Relaxed structures from a DFT study of the gas-phase oxidative addition Co(CO)2(NO) + CH3CH2I → Co(C2H5)I(CO)2(NO)

They can include metastable forms and fragments. Learned potentials proposed many of the starting structures.

A free molecule (2 C, 1 Co, 1 N and 3 O atoms, singlet), relaxed in ωB97X-D3(BJ):
7
pbc="F F F"
Co -0.27 0.252 0.191
C 0.624 1.225 -1.101
O 1.164 1.741 -1.958
C 0.952 -0.351 1.441
O 1.696 -0.813 2.165
N -1.633 -0.686 -0.215
O -2.533 -1.367 -0.523

A free molecule (4 C, 1 Co, 5 H, 1 I, 1 N and 3 O atoms, singlet), relaxed in ωB97X-D3(BJ):
15
pbc="F F F"
Co 0.488 -0.867 0.344
C -0.926 0.468 -0.161
H -1.669 0.445 0.651
H -1.426 0.108 -1.073
C -0.379 1.874 -0.368
H 0.105 2.273 0.538
H -1.193 2.571 -0.636
H 0.364 1.917 -1.18
C 1.206 -0.722 -1.367
O 1.655 -0.623 -2.402
C -0.748 -2.241 0.133
O -1.505 -3.076 0.031
I 2.285 -2.604 0.909
N 0.788 -0.019 1.789
O 0.955 0.494 2.791

A free molecule (4 C, 1 Co, 5 H, 1 I, 1 N and 3 O atoms, triplet), relaxed in ωB97X-D3(BJ):
15
pbc="F F F"
Co 0.52 -0.812 0.286
C -0.895 0.481 -0.275
H -1.705 0.446 0.471
H -1.337 0.17 -1.235
C -0.296 1.881 -0.371
H 0.203 2.188 0.563
H -1.074 2.637 -0.58
H 0.452 1.956 -1.177
C 1.131 -0.814 -1.461
O 1.504 -0.814 -2.53
C -0.581 -2.418 0.233
O -1.194 -3.365 0.191
I 2.678 -1.908 1.058
N 0.191 -0.255 2.067
O 0.404 0.628 2.759

The reactants' complex (4 C, 1 Co, 5 H, 1 I, 1 N and 3 O atoms, singlet), relaxed in ωB97X-D3(BJ):
15
pbc="F F F"
Co 1.41 0.046 -0.893
C 0.536 0.409 -2.476
O -0.016 0.584 -3.456
C 3.069 0.822 -1.111
O 4.118 1.244 -1.25
N 1.25 -1.498 -0.187
O 1.075 -2.55 0.308
C -2.028 -0.268 0.709
H -1.532 -0.765 -0.137
H -2.704 0.506 0.316
H -2.634 -1.021 1.239
C -1.009 0.317 1.667
H -0.313 -0.437 2.054
H -1.468 0.856 2.506
I 0.242 1.757 0.71
